Relaxed structures from a DFT study of an ordered monolayer of the thiol C4H10S (R-SH → RS* + H*, R = butyl, H* on a surface anion) on bare monoclinic WO3(001)

They can include metastable forms, forms that only their symmetry keeps from distorting, and reference structures, such as a clean host or a free molecule. Many lattices were held, and may come from another functional. Learned potentials proposed many of the starting structures, and made any amorphous part.

A slab (8 C, 20 H, 48 O, 2 S and 16 W atoms), relaxed in rev-vdW-DF2 with the first 32 atoms held:
94
Lattice="5.1873 5.2081 0 -5.2289 5.2081 0 0 0 42" pbc="T T F"
O -1.098 1.441 1.007
O -0.805 6.32 1
O -2.29 4.812 2.746
O 2.88 4.854 2.699
W -1.08 6.256 2.661
W 4.048 6.331 2.661
O -4.856 5.127 2.781
O -2.564 7.489 2.782
O 0.109 2.528 3.24
O 0.368 5.108 3.168
O 2.628 7.508 3.171
O 0.051 7.768 3.194
W 1.564 3.659 3.407
W -3.744 3.763 3.408
O 4.067 5.947 4.964
O -1.424 6.228 4.975
O 1.916 3.687 5.095
O -3.694 4.072 5.104
W -1.072 1.102 6.664
O 0.459 2.131 6.727
O -2.209 2.538 6.728
O 0.05 4.708 6.725
W -1.014 6.202 6.665
O 0.395 7.387 6.666
O 2.626 5.152 7.223
O -2.19 7.699 7.233
O -0.018 9.959 7.222
W 1.601 3.622 7.293
W -3.709 3.694 7.293
O -2.533 5.107 7.284
O -0.984 1.367 8.868
O -0.675 6.237 8.857
O 1.194 3.586 9.011
O 1.513 8.455 9
O -2.034 4.61 10.648
O 3.122 4.649 10.55
O -4.626 5.122 10.646
W 4.231 6.146 10.589
W -1.036 6.197 10.593
O -2.565 7.262 10.629
O 0.543 5.157 11.123
O 2.678 7.221 11.12
O 0.023 7.748 11.117
O 0.082 2.486 11.206
W 1.574 3.603 11.165
W 1.609 8.748 11.17
O 4.234 5.751 12.764
O -1.345 6.145 12.776
O 1.998 3.587 12.882
O -3.515 3.877 12.904
W 4.333 6.031 14.51
W -0.969 6.161 14.507
O 0.598 7.181 14.528
O 0.665 1.932 14.581
O -1.928 2.426 14.621
O 0.111 4.584 14.602
O 2.738 5.091 15.045
O -1.989 7.666 15.046
O 0.116 9.746 15.041
W -3.448 3.459 15.092
W 1.641 3.538 15.082
O -2.435 5.052 15.111
O 1.321 3.489 16.796
O 1.743 8.313 16.8
S -0.7 1.266 17.28
S -0.483 6.231 17.292
H -1.899 1.914 17.375
H 3.31 4.368 17.388
H 0.134 5.016 17.373
H -2.622 5.122 17.427
C 3.973 4.91 18.071
C -2.045 5.752 18.113
H -0.325 9.537 18.177
H -2.593 6.697 18.251
H -1.162 4.146 19.252
H 2.417 5.813 19.263
H 2.137 3.334 19.355
H -3.651 3.931 19.365
C -1.8 5.032 19.434
C 3.292 5.151 19.414
C 2.821 3.843 20.057
C -3.112 4.577 20.081
H -1.24 5.687 20.129
H 3.979 5.684 20.097
H -1.539 8.38 20.2
H -3.757 5.459 20.262
H -2.269 2.918 21.214
H 1.226 4.714 21.258
C -2.885 3.816 21.387
C 2.111 4.07 21.391
H 1.771 3.121 21.833
H 1.351 8.696 21.834
H -2.362 4.441 22.129
H 2.775 4.563 22.12

A slab (8 C, 20 H, 48 O, 2 S and 16 W atoms), relaxed in rev-vdW-DF2 with the first 32 atoms held:
94
Lattice="5.1873 5.2081 0 -5.2289 5.2081 0 0 0 42" pbc="T T F"
O -1.098 1.441 1.007
O -0.805 6.32 1
O -2.29 4.812 2.746
O 2.88 4.854 2.699
W -1.08 6.256 2.661
W 4.048 6.331 2.661
O -4.856 5.127 2.781
O -2.564 7.489 2.782
O 0.109 2.528 3.24
O 0.368 5.108 3.168
O 2.628 7.508 3.171
O 0.051 7.768 3.194
W 1.564 3.659 3.407
W -3.744 3.763 3.408
O 4.067 5.947 4.964
O -1.424 6.228 4.975
O 1.916 3.687 5.095
O -3.694 4.072 5.104
W -1.072 1.102 6.664
O 0.459 2.131 6.727
O -2.209 2.538 6.728
O 0.05 4.708 6.725
W -1.014 6.202 6.665
O 0.395 7.387 6.666
O 2.626 5.152 7.223
O -2.19 7.699 7.233
O -0.018 9.959 7.222
W 1.601 3.622 7.293
W -3.709 3.694 7.293
O -2.533 5.107 7.284
O -0.984 1.367 8.868
O -0.675 6.237 8.857
O 1.2 3.59 9.013
O 1.5 8.463 9.003
O -2.049 4.614 10.642
O 3.116 4.66 10.568
W -1.045 6.188 10.581
W 4.219 6.167 10.596
O -2.564 7.27 10.635
O -4.64 5.128 10.671
O 0.533 5.16 11.128
O 2.668 7.235 11.115
O 0.012 7.742 11.133
O 0.081 2.496 11.209
W 1.579 3.61 11.181
W 1.583 8.756 11.186
O 4.203 5.794 12.782
O -1.383 6.118 12.757
O 1.993 3.594 12.899
O -3.524 3.878 12.921
W -0.885 0.898 14.527
W -0.993 6.125 14.461
O 0.639 1.976 14.589
O -1.993 2.436 14.642
O 0.54 7.188 14.608
O 0.116 4.612 14.68
O 0.112 9.798 15.041
O 2.752 5.086 15.107
O -1.985 7.618 15.103
W 1.678 3.541 15.154
O -2.407 5.053 15.19
W 1.673 8.705 15.155
O 1.348 3.427 16.845
O 1.654 8.362 16.85
S -0.747 1.37 17.299
H 0.527 0.961 17.514
H 3.941 4.232 17.596
H -0.518 4.989 17.609
H 2.53 5.307 17.796
H -1.793 6.215 17.966
C 3.586 5.161 18.069
H 0.67 7.262 18.255
C -1.033 5.545 18.41
H -2.34 3.893 18.788
S 0.207 6.555 19.314
C -1.688 4.56 19.378
C 3.729 5.122 19.584
H -2.018 8.241 19.73
H -0.904 3.915 19.821
H 1.83 4.145 19.871
H 4.79 4.981 19.862
H -3.289 5.856 20.037
H 3.406 6.09 20.01
C 2.881 3.989 20.172
C -2.505 5.219 20.491
H 1.366 8.724 20.876
H -1.863 5.901 21.075
C -3.143 4.19 21.424
C 2.986 3.913 21.693
H -2.371 3.566 21.904
H -1.205 8.932 22.01
H 2.359 3.103 22.097
H -3.726 4.674 22.223
H 2.656 4.856 22.16

A slab (8 C, 20 H, 48 O, 2 S and 16 W atoms), relaxed in rev-vdW-DF2 with the first 32 atoms held:
94
Lattice="5.1873 5.2081 0 -5.2289 5.2081 0 0 0 42" pbc="T T F"
O -1.098 1.441 1.007
O -0.805 6.32 1
O -2.29 4.812 2.746
O 2.88 4.854 2.699
W -1.08 6.256 2.661
W 4.048 6.331 2.661
O -4.856 5.127 2.781
O -2.564 7.489 2.782
O 0.109 2.528 3.24
O 0.368 5.108 3.168
O 2.628 7.508 3.171
O 0.051 7.768 3.194
W 1.564 3.659 3.407
W -3.744 3.763 3.408
O 4.067 5.947 4.964
O -1.424 6.228 4.975
O 1.916 3.687 5.095
O -3.694 4.072 5.104
W -1.072 1.102 6.664
O 0.459 2.131 6.727
O -2.209 2.538 6.728
O 0.05 4.708 6.725
W -1.014 6.202 6.665
O 0.395 7.387 6.666
O 2.626 5.152 7.223
O -2.19 7.699 7.233
O -0.018 9.959 7.222
W 1.601 3.622 7.293
W -3.709 3.694 7.293
O -2.533 5.107 7.284
O -0.984 1.367 8.868
O -0.675 6.237 8.857
O 1.2 3.579 9.011
O 1.504 8.457 9.001
O -2.034 4.602 10.634
O 3.127 4.647 10.551
W -1.028 6.179 10.593
W 4.224 6.152 10.59
O -2.557 7.253 10.647
O -4.629 5.124 10.655
O 0.553 5.154 11.111
O 2.672 7.224 11.113
O 0.022 7.743 11.132
O 0.084 2.488 11.205
W 1.585 3.592 11.167
W 1.597 8.751 11.172
O 4.217 5.777 12.761
O -1.328 6.084 12.779
O 2 3.586 12.883
O -3.503 3.888 12.906
W -0.923 6.116 14.501
W 4.296 6.084 14.503
O 0.606 7.18 14.502
O 0.665 1.928 14.595
O -1.94 2.445 14.635
O 0.129 4.555 14.631
O 2.74 5.091 15.045
O -1.959 7.644 15.019
O 0.103 9.764 15.027
W -3.495 3.51 15.098
W 1.694 3.5 15.102
O -2.418 5.052 15.167
O 1.413 3.45 16.815
O 1.663 8.299 16.791
H 0.862 5.829 17.198
S -0.722 1.224 17.287
H 3.677 4.143 17.281
S -0.413 6.262 17.316
H -1.472 4.091 17.36
H 3.211 6.95 17.404
C 4.121 4.801 18.038
C -1.076 4.757 18.134
H -0.117 9.599 18.293
H -0.22 4.259 18.61
H -2.99 5.636 18.648
H 2.27 5.406 18.968
H 2.476 2.913 19.098
H -3.15 3.212 19.213
C -2.146 5.128 19.155
C 3.221 4.922 19.263
C 2.915 3.557 19.879
C -2.665 3.906 19.92
H -1.728 5.858 19.871
H 3.687 5.589 20.013
H -1.368 8.285 20.191
H -1.807 3.362 20.359
H -4.499 4.863 20.617
H 1.004 4.116 20.77
C -3.645 4.298 21.027
C 1.96 3.653 21.068
H 1.733 2.658 21.483
H 1.142 8.62 21.545
H -3.159 4.937 21.781
H 2.387 4.267 21.879

A slab (4 C, 10 H, 48 O, 1 S and 16 W atoms), relaxed in rev-vdW-DF2 with the first 32 atoms held:
79
Lattice="5.1873 5.2081 0 -5.2289 5.2081 0 0 0 42" pbc="T T F"
O -1.098 1.441 1.007
O -0.805 6.32 1
O -2.29 4.812 2.746
O 2.88 4.854 2.699
W -1.08 6.256 2.661
W 4.048 6.331 2.661
O -4.856 5.127 2.781
O -2.564 7.489 2.782
O 0.109 2.528 3.24
O 0.368 5.108 3.168
O 2.628 7.508 3.171
O 0.051 7.768 3.194
W 1.564 3.659 3.407
W -3.744 3.763 3.408
O 4.067 5.947 4.964
O -1.424 6.228 4.975
O 1.916 3.687 5.095
O -3.694 4.072 5.104
W -1.072 1.102 6.664
O 0.459 2.131 6.727
O -2.209 2.538 6.728
O 0.05 4.708 6.725
W -1.014 6.202 6.665
O 0.395 7.387 6.666
O 2.626 5.152 7.223
O -2.19 7.699 7.233
O -0.018 9.959 7.222
W 1.601 3.622 7.293
W -3.709 3.694 7.293
O -2.533 5.107 7.284
O -0.984 1.367 8.868
O -0.675 6.237 8.857
O 1.191 3.579 9.011
O 1.526 8.462 9.002
O 3.11 4.647 10.542
O -4.63 5.117 10.644
W 4.224 6.132 10.577
W -1.015 6.211 10.597
O -2.558 7.263 10.632
O -2.029 4.622 10.681
O 0.541 5.146 11.133
O 2.69 7.224 11.138
O 0.036 7.748 11.104
O 0.082 2.466 11.222
W -3.56 3.551 11.188
W 1.569 3.583 11.178
O 4.214 5.673 12.748
O -1.325 6.202 12.796
O 1.998 3.566 12.892
O -3.538 3.874 12.922
O 0.108 2.414 14.514
W 4.235 6.075 14.451
W -1.01 6.234 14.538
O 0.519 5.104 14.582
O 2.731 7.219 14.697
O 0.086 7.732 14.713
O -2.018 4.665 15.034
W 1.56 3.579 15.125
O -4.709 5.107 15.134
O -2.52 7.251 15.106
W -3.513 3.553 15.195
O 3.115 4.701 15.18
O 1.109 3.565 16.791
O 1.701 8.518 16.903
H -1.163 8.963 17.175
S -0.508 6.085 17.349
H -1.178 4.922 17.537
H 3.298 6.086 17.738
H -2.669 7.09 17.828
C -1.156 8.615 18.221
C -1.666 7.178 18.268
H -0.103 8.647 18.548
C 3.585 5.828 18.772
H -0.521 0.812 18.884
H 2.168 4.202 18.891
C 3.241 4.368 19.078
H -1.689 6.797 19.302
H 3.046 6.522 19.435
H 3.419 4.153 20.147

A slab (4 C, 10 H, 48 O, 1 S and 16 W atoms), relaxed in rev-vdW-DF2 with the first 32 atoms held:
79
Lattice="5.1873 5.2081 0 -5.2289 5.2081 0 0 0 42" pbc="T T F"
O -1.098 1.441 1.007
O -0.805 6.32 1
O -2.29 4.812 2.746
O 2.88 4.854 2.699
W -1.08 6.256 2.661
W 4.048 6.331 2.661
O -4.856 5.127 2.781
O -2.564 7.489 2.782
O 0.109 2.528 3.24
O 0.368 5.108 3.168
O 2.628 7.508 3.171
O 0.051 7.768 3.194
W 1.564 3.659 3.407
W -3.744 3.763 3.408
O 4.067 5.947 4.964
O -1.424 6.228 4.975
O 1.916 3.687 5.095
O -3.694 4.072 5.104
W -1.072 1.102 6.664
O 0.459 2.131 6.727
O -2.209 2.538 6.728
O 0.05 4.708 6.725
W -1.014 6.202 6.665
O 0.395 7.387 6.666
O 2.626 5.152 7.223
O -2.19 7.699 7.233
O -0.018 9.959 7.222
W 1.601 3.622 7.293
W -3.709 3.694 7.293
O -2.533 5.107 7.284
O -0.984 1.367 8.868
O -0.675 6.237 8.857
O 1.196 3.578 9.012
O 1.522 8.463 9.002
O 3.114 4.648 10.546
O -4.631 5.119 10.649
W 4.223 6.138 10.579
W -1.012 6.201 10.598
O -2.554 7.26 10.64
O -2.03 4.619 10.674
O 0.547 5.144 11.131
O 2.689 7.226 11.136
O 0.036 7.745 11.113
O 0.086 2.467 11.224
W 1.577 3.58 11.182
W 1.621 8.759 11.189
O 4.21 5.689 12.752
O -1.319 6.175 12.796
O 2.008 3.565 12.897
O -3.535 3.879 12.923
O 0.12 2.415 14.528
W 4.23 6.097 14.454
W -0.989 6.207 14.537
O 0.536 5.091 14.587
O 2.729 7.223 14.699
O 0.088 7.723 14.694
O -2.016 4.656 15.048
W 1.597 3.568 15.139
O -4.709 5.112 15.137
O -2.501 7.24 15.109
W -3.533 3.566 15.194
O 3.132 4.703 15.201
O 1.14 3.555 16.803
O 1.657 8.517 16.9
S -0.471 6.077 17.332
H -1.09 8.885 17.396
H -1.002 4.842 17.491
H -2.724 6.902 17.639
C -1.792 7.006 18.21
C -1.393 8.47 18.374
H -4.675 5.298 18.457
H 2.927 3.818 18.665
H -1.917 6.517 19.188
H 0.592 8.097 19.16
C -0.287 8.717 19.401
C 0.125 10.188 19.44
H 4.5 5.63 19.691
H -4.272 5.16 20.186
H -0.642 8.396 20.398

A slab (4 C, 10 H, 48 O, 1 S and 16 W atoms), relaxed in rev-vdW-DF2 with the first 32 atoms held:
79
Lattice="5.1873 5.2081 0 -5.2289 5.2081 0 0 0 42" pbc="T T F"
O -1.098 1.441 1.007
O -0.805 6.32 1
O -2.29 4.812 2.746
O 2.88 4.854 2.699
W -1.08 6.256 2.661
W 4.048 6.331 2.661
O -4.856 5.127 2.781
O -2.564 7.489 2.782
O 0.109 2.528 3.24
O 0.368 5.108 3.168
O 2.628 7.508 3.171
O 0.051 7.768 3.194
W 1.564 3.659 3.407
W -3.744 3.763 3.408
O 4.067 5.947 4.964
O -1.424 6.228 4.975
O 1.916 3.687 5.095
O -3.694 4.072 5.104
W -1.072 1.102 6.664
O 0.459 2.131 6.727
O -2.209 2.538 6.728
O 0.05 4.708 6.725
W -1.014 6.202 6.665
O 0.395 7.387 6.666
O 2.626 5.152 7.223
O -2.19 7.699 7.233
O -0.018 9.959 7.222
W 1.601 3.622 7.293
W -3.709 3.694 7.293
O -2.533 5.107 7.284
O -0.984 1.367 8.868
O -0.675 6.237 8.857
O 1.21 3.576 9.014
O 1.514 8.443 8.998
O -2.027 4.601 10.629
O 3.127 4.648 10.57
O -4.62 5.109 10.617
W 4.245 6.139 10.577
W -1.016 6.174 10.597
O -2.544 7.258 10.668
O 0.551 5.142 11.12
O 2.699 7.22 11.142
O 0.039 7.73 11.138
O 0.096 2.469 11.211
W 1.592 3.584 11.194
W 1.617 8.738 11.173
O 4.284 5.704 12.744
O -1.339 6.082 12.794
O 1.976 3.587 12.917
O -3.509 3.912 12.896
W 4.242 6.1 14.448
W -1.035 6.206 14.536
O 0.105 2.428 14.649
O 2.722 7.214 14.584
O 0.067 7.714 14.564
O 0.517 5.098 14.667
O -2.029 4.644 15.116
O -4.701 5.092 15.119
O -2.531 7.247 15.063
W 1.636 8.743 15.128
W 1.589 3.605 15.186
O 3.146 4.716 15.188
O 1.58 8.338 16.805
O 1.258 3.621 16.881
S -0.643 6.494 17.318
H 0.548 5.858 17.429
H -3.529 6.005 17.464
H -1.624 4.3 17.589
C -1.641 5.219 18.186
C -3.065 5.715 18.424
H 0.06 2.293 18.802
H -3.645 4.849 18.789
H -2.666 7.76 19.027
H -1.126 5.033 19.141
C -3.181 6.868 19.422
C 0.589 2.003 19.724
H 0.061 1.141 20.163
H 0.511 2.842 20.433
H -2.66 6.591 20.358
